Relaxed structures: P-62m TaN(11-20) on Im-3m Cr(100)

1 cell of TaN(11-20) on 3 of Cr(100), with [0001] along [010]; the film is strained by +1.6% and −1.6% in the plane and +0.5% along its normal. The learned potential PET-MAD placed the film on the substrate, for up to three pairs of terminations. DFT then relaxed up to 6 Å on each side of the interface, with the rest of the substrate held and the rest of the film rigid, and the same atoms of each slab alone.

The interface (24 Cr, 15 N and 15 Ta atoms), relaxed in r2SCAN+rVV10:
54
Lattice="2.9508 0 0 0 8.8523 0 0 0 38.4" pbc="T T F"
Cr 1.475 1.475 7.568
Cr 1.475 4.426 7.568
Cr 1.475 7.377 7.568
Cr 0 0 9.044
Cr 0 2.951 9.044
Cr 0 5.902 9.044
Cr 1.475 1.475 10.519
Cr 1.475 4.426 10.519
Cr 1.475 7.377 10.519
Cr 0 0 11.995
Cr 0 2.951 11.995
Cr 0 5.902 11.995
Cr 1.475 1.476 13.47
Cr 1.475 4.424 13.462
Cr 1.475 7.379 13.461
Cr 0 5.902 14.943
Cr 0 0.001 14.962
Cr 0 2.95 14.962
Cr 1.475 1.476 16.41
Cr 1.475 4.446 16.395
Cr 1.475 7.358 16.394
Cr 2.95 2.993 17.983
Cr 0 5.903 17.956
Cr 2.95 8.811 17.983
N 1.474 3.227 19.326
N 1.474 8.579 19.325
N 1.474 5.903 19.608
Ta 1.474 1.477 20.311
Ta 2.95 4.412 20.354
Ta 2.95 7.394 20.354
N 1.474 4.172 21.922
N 1.474 7.634 21.921
N 1.474 1.477 22.363
Ta 2.949 0.004 22.924
Ta 2.95 2.949 22.925
Ta 1.474 5.903 22.948
N 1.475 3.189 24.5
N 1.473 8.615 24.498
N 1.474 5.903 24.98
Ta 2.949 4.423 25.532
Ta 2.949 7.383 25.533
Ta 1.474 1.476 25.556
N 1.475 4.223 27.144
N 1.476 7.587 27.148
N 1.475 1.481 27.55
Ta 0 0.009 28.107
Ta 0 2.953 28.106
Ta 1.475 5.905 28.276
N 1.478 3.057 29.702
N 1.474 8.77 29.705
Ta 0.001 4.426 30.547
Ta 2.949 7.404 30.554
N 1.477 5.916 30.652
Ta 1.475 1.488 30.921

The slab of Im-3m Cr(100) alone (24 Cr atoms), relaxed in r2SCAN+rVV10:
24
Lattice="2.9508 0 0 0 8.8523 0 0 0 24" pbc="T T F"
Cr 1.475 1.475 6.836
Cr 1.475 4.426 6.836
Cr 1.475 7.377 6.836
Cr 0 0 8.312
Cr 0 2.951 8.312
Cr 0 5.902 8.312
Cr 1.475 1.475 9.787
Cr 1.475 4.426 9.787
Cr 1.475 7.377 9.787
Cr 0 0 11.262
Cr 0 2.951 11.262
Cr 0 5.902 11.262
Cr 1.475 1.475 12.738
Cr 1.475 4.426 12.738
Cr 1.475 7.377 12.738
Cr 0 0 14.216
Cr 0 2.951 14.216
Cr 0 5.902 14.216
Cr 1.475 1.475 15.71
Cr 1.475 4.426 15.71
Cr 1.475 7.377 15.71
Cr 0 0 17.167
Cr 0 2.951 17.167
Cr 0 5.902 17.167

The strained slab of P-62m TaN(11-20) alone (15 N and 15 Ta atoms), relaxed in r2SCAN+rVV10:
30
Lattice="2.9508 0 0 0 8.8523 0 0 0 25.6" pbc="T T F"
N 1.472 8.624 7.05
N 1.472 3.202 7.05
N 1.472 5.913 7.434
Ta 2.948 4.396 7.889
Ta 2.947 7.43 7.888
Ta 1.472 1.487 7.957
N 1.472 4.175 9.558
N 1.472 7.652 9.557
N 1.472 1.487 10.011
Ta 2.947 0.004 10.56
Ta 2.948 2.969 10.561
Ta 1.472 5.913 10.567
N 1.473 3.2 12.135
N 1.471 8.626 12.133
N 1.472 5.913 12.615
Ta 1.472 1.486 13.191
Ta 2.947 4.433 13.166
Ta 2.947 7.393 13.168
N 1.473 4.233 14.779
N 1.474 7.597 14.783
N 1.473 1.492 15.185
Ta 2.949 0.019 15.742
Ta 2.949 2.963 15.741
Ta 1.473 5.915 15.911
N 1.475 3.067 17.337
N 1.472 8.781 17.34
Ta 2.95 4.436 18.182
Ta 2.947 7.415 18.189
N 1.475 5.926 18.287
Ta 1.474 1.499 18.556
